Relaxed structures: Pnma BaCl2(100) on F-43m CdTe(100)

2 cells of BaCl2(100) on 4 of CdTe(100), with [001] along [01-1]; the film is strained by −2.0% and −2.0% in the plane and +2.2% along its normal. The learned potential PET-MAD placed the film on the substrate, for up to three pairs of terminations. DFT then relaxed up to 6 Å on each side of the interface, with the rest of the substrate held and the rest of the film rigid, and the same atoms of each slab alone.

The interface (20 Ba, 28 Cd, 40 Cl and 28 Te atoms), relaxed in r2SCAN+rVV10:
116
Lattice="0 9.2304 0 -9.2304 0 0 0 0 53.76" pbc="T T F"
Cd -6.926 2.304 6.577
Te -4.296 2.308 6.608
Te -0.323 2.311 6.612
Te -8.912 6.923 6.608
Te -4.938 6.926 6.612
Cd -2.311 6.919 6.577
Cd -4.615 0.003 8.292
Cd 0 0.001 8.289
Cd -4.615 4.616 8.289
Cd 0 4.618 8.292
Te -6.925 0.015 9.939
Te -6.922 4.602 9.939
Te -2.309 4.63 9.939
Te -2.307 9.217 9.939
Cd -6.923 2.308 11.564
Cd -2.308 2.308 11.564
Cd -6.923 6.923 11.564
Cd -2.308 6.923 11.564
Te -4.615 2.308 13.196
Te 0 2.308 13.196
Te -4.615 6.923 13.196
Te 0 6.923 13.196
Cd -4.615 0 14.828
Cd 0 0 14.828
Cd -4.615 4.615 14.828
Cd 0 4.615 14.828
Te -6.923 0 16.459
Te -2.308 0 16.459
Te -6.923 4.615 16.459
Te -2.308 4.615 16.459
Cd -6.923 2.308 18.091
Cd -2.308 2.308 18.091
Cd -6.923 6.923 18.091
Cd -2.308 6.923 18.091
Te -4.615 2.308 19.723
Te 0 2.308 19.723
Te -4.615 6.923 19.723
Te 0 6.923 19.723
Cd -4.615 0 21.354
Cd 0 0 21.354
Cd -4.615 4.615 21.354
Cd 0 4.615 21.354
Te -6.942 4.695 22.98
Te -2.29 4.696 22.981
Te -6.905 9.153 22.971
Te -2.327 9.156 22.971
Cd -6.934 2.305 24.483
Cd -2.304 2.307 24.484
Cd -6.926 6.929 24.743
Cd -2.309 6.932 24.742
Te -0.003 1.891 26.037
Te -4.619 2.734 26.025
Te -4.617 6.682 26.479
Te -0.002 7.215 26.463
Cd -4.621 0.132 26.591
Cd -0.003 4.517 26.619
Cl -7.065 4.172 28.372
Cl -2.173 4.172 28.371
Cl -6.767 0.521 28.591
Cl -2.471 0.522 28.591
Ba -0.005 2.289 29.676
Ba -4.62 2.466 29.679
Ba -6.95 6.963 29.732
Ba -2.29 6.962 29.73
Cl -4.62 5.317 30.647
Cl -0.005 5.249 30.695
Cl -4.621 8.923 31.429
Cl -0.004 8.857 31.353
Cl -6.93 2.775 31.977
Cl -2.31 2.775 31.977
Cl -6.925 6.488 32.849
Cl -2.316 6.488 32.848
Ba -6.929 0.114 33.717
Ba -2.314 0.114 33.717
Ba -4.621 4.73 33.722
Ba -0.006 4.73 33.722
Cl -4.621 1.857 34.604
Cl -0.006 1.857 34.604
Cl -4.621 7.409 35.472
Cl -0.006 7.409 35.472
Cl -6.929 4.269 35.964
Cl -2.314 4.269 35.964
Cl -6.928 0.591 36.832
Cl -2.313 0.591 36.832
Ba -4.621 2.333 37.72
Ba -0.006 2.333 37.72
Ba -6.929 6.948 37.713
Ba -2.314 6.948 37.713
Cl -4.621 5.206 38.601
Cl -0.006 5.206 38.601
Cl -4.621 8.884 39.469
Cl -0.006 8.884 39.469
Cl -6.928 2.793 39.961
Cl -2.313 2.793 39.961
Cl -6.928 6.472 40.829
Cl -2.313 6.472 40.829
Ba -6.929 0.114 41.711
Ba -2.314 0.114 41.711
Ba -4.621 4.73 41.716
Ba -0.006 4.73 41.716
Cl -4.621 1.878 42.568
Cl -0.006 1.878 42.568
Cl -4.62 7.377 43.491
Cl -0.005 7.377 43.491
Cl -6.927 4.302 44.081
Cl -2.311 4.302 44.081
Cl -6.93 0.668 44.772
Cl -2.315 0.668 44.772
Ba -4.622 2.37 45.622
Ba -0.007 2.37 45.622
Ba -6.929 7.032 45.917
Ba -2.314 7.032 45.917
Cl -4.618 5.107 46.958
Cl -0.003 5.107 46.958
Cl -4.619 8.836 47.165
Cl -0.004 8.836 47.165

The strained slab of Pnma BaCl2(100) alone (20 Ba and 40 Cl atoms), relaxed in r2SCAN+rVV10:
60
Lattice="0 9.2304 0 -9.2304 0 0 0 0 32" pbc="T T F"
Cl -6.93 4.221 6.552
Cl -2.315 4.221 6.552
Cl -6.927 0.492 6.757
Cl -2.312 0.492 6.757
Ba -4.623 2.418 7.8
Ba -0.007 2.418 7.8
Ba -6.931 6.987 8.095
Ba -2.315 6.987 8.095
Cl -4.623 5.285 8.945
Cl -0.007 5.285 8.945
Cl -4.621 8.919 9.635
Cl -0.006 8.919 9.635
Cl -6.931 2.765 10.225
Cl -2.316 2.765 10.225
Cl -6.931 6.497 11.149
Cl -2.315 6.497 11.149
Ba -6.931 0.117 12
Ba -2.316 0.117 12
Ba -4.624 4.732 12.006
Ba -0.008 4.732 12.006
Cl -4.624 1.86 12.888
Cl -0.008 1.86 12.888
Cl -4.624 7.412 13.755
Cl -0.008 7.412 13.755
Cl -6.932 4.272 14.247
Cl -2.316 4.272 14.247
Cl -6.931 0.594 15.116
Cl -2.316 0.594 15.116
Ba -4.624 2.336 16.003
Ba -0.008 2.336 16.003
Ba -6.931 6.951 15.997
Ba -2.316 6.951 15.997
Cl -4.624 5.209 16.885
Cl -0.008 5.209 16.885
Cl -4.624 8.887 17.753
Cl -0.009 8.887 17.753
Cl -6.931 2.796 18.245
Cl -2.316 2.796 18.245
Cl -6.931 6.475 19.112
Cl -2.316 6.475 19.112
Ba -6.931 0.117 19.994
Ba -2.316 0.117 19.994
Ba -4.624 4.732 20
Ba -0.008 4.732 20
Cl -4.624 1.881 20.852
Cl -0.008 1.881 20.852
Cl -4.623 7.38 21.775
Cl -0.007 7.38 21.775
Cl -6.929 4.305 22.365
Cl -2.314 4.305 22.365
Cl -6.933 0.671 23.055
Cl -2.317 0.671 23.055
Ba -4.625 2.372 23.905
Ba -0.009 2.372 23.905
Ba -6.932 7.034 24.2
Ba -2.317 7.034 24.2
Cl -4.621 5.109 25.241
Cl -0.006 5.109 25.241
Cl -4.622 8.838 25.448
Cl -0.007 8.838 25.448

The interface (20 Ba, 28 Cd, 40 Cl and 28 Te atoms), relaxed in r2SCAN+rVV10:
116
Lattice="0 9.2304 0 -9.2304 0 0 0 0 57.6" pbc="T T F"
Te -0.024 2.299 7.066
Te -4.64 6.915 7.066
Cd -9.229 0.595 9.136
Cd -9.217 4.02 9.126
Cd -4.614 5.21 9.136
Cd -4.602 8.635 9.126
Te -6.919 0.006 10.65
Te -2.306 0.007 10.662
Te -6.921 4.622 10.662
Te -2.304 4.622 10.65
Cd -6.899 2.311 12.306
Cd -2.329 2.32 12.307
Cd -6.945 6.935 12.307
Cd -2.283 6.926 12.306
Te -4.615 2.308 13.928
Te 0 2.308 13.928
Te -4.615 6.923 13.928
Te 0 6.923 13.928
Cd -4.615 0 15.559
Cd 0 0 15.559
Cd -4.615 4.615 15.559
Cd 0 4.615 15.559
Te -6.923 0 17.191
Te -2.308 0 17.191
Te -6.923 4.615 17.191
Te -2.308 4.615 17.191
Cd -6.923 2.308 18.823
Cd -2.308 2.308 18.823
Cd -6.923 6.923 18.823
Cd -2.308 6.923 18.823
Te -4.615 2.308 20.455
Te 0 2.308 20.455
Te -4.615 6.923 20.455
Te 0 6.923 20.455
Cd -4.615 0 22.086
Cd 0 0 22.086
Cd -4.615 4.615 22.086
Cd 0 4.615 22.086
Te -6.923 0 23.718
Te -2.308 0 23.718
Te -6.923 4.615 23.718
Te -2.308 4.615 23.718
Cd -7.055 2.313 25.319
Cd -2.109 6.902 25.263
Cd -2.155 2.29 25.383
Cd -7.106 6.887 25.411
Te -4.534 6.983 26.655
Te -4.632 2.481 26.802
Te -9.167 2.626 27.185
Te -0.114 7.176 27.152
Cd -5.009 0.16 28.147
Cd -4.269 4.869 28.371
Cd -8.539 0.516 28.869
Cd -0.53 5.059 28.952
Te -6.652 8.004 29.718
Te -2.65 3.916 30.3
Cl -9.019 1.519 31.409
Cl -8.868 5.895 31.445
Cl -5.316 1.56 31.979
Cl -5.314 6.037 32.225
Ba -7.115 3.761 33.033
Ba -7.085 8.435 33.041
Ba -2.531 1.543 33.111
Ba -2.474 6.025 33.134
Cl -0.793 8.406 33.878
Cl -0.744 3.753 34.027
Cl -4.38 3.749 34.822
Cl -4.381 8.442 34.774
Cl -7.533 1.477 35.337
Cl -7.551 6.091 35.349
Cl -1.968 1.457 36.198
Cl -1.973 6.096 36.206
Ba -4.837 1.471 37.068
Ba -0.222 3.778 37.074
Ba -4.837 6.086 37.068
Ba -0.222 8.393 37.074
Cl -6.58 3.778 37.956
Cl -6.58 8.393 37.956
Cl -2.901 3.778 38.823
Cl -2.901 8.393 38.823
Cl -8.992 1.471 39.315
Cl -8.992 6.086 39.315
Cl -5.314 1.47 40.184
Cl -5.314 6.086 40.184
Ba -2.441 1.471 41.065
Ba -7.056 3.778 41.071
Ba -2.441 6.086 41.065
Ba -7.056 8.393 41.071
Cl -0.699 3.778 41.953
Cl -0.699 8.393 41.953
Cl -4.377 3.778 42.821
Cl -4.377 8.393 42.821
Cl -7.517 1.47 43.313
Cl -7.517 6.085 43.313
Cl -1.964 1.47 44.18
Cl -1.964 6.085 44.18
Ba -4.837 1.471 45.062
Ba -0.222 3.778 45.068
Ba -4.837 6.086 45.062
Ba -0.222 8.393 45.068
Cl -6.601 3.778 45.919
Cl -6.601 8.393 45.919
Cl -2.87 3.777 46.843
Cl -2.87 8.392 46.843
Cl -9.025 1.468 47.433
Cl -9.025 6.084 47.433
Cl -5.391 1.472 48.123
Cl -5.391 6.087 48.123
Ba -7.093 3.779 48.973
Ba -7.093 8.394 48.973
Ba -2.524 1.471 49.268
Ba -2.524 6.087 49.268
Cl -0.599 3.776 50.309
Cl -0.599 8.391 50.309
Cl -4.328 3.776 50.516
Cl -4.328 8.392 50.516
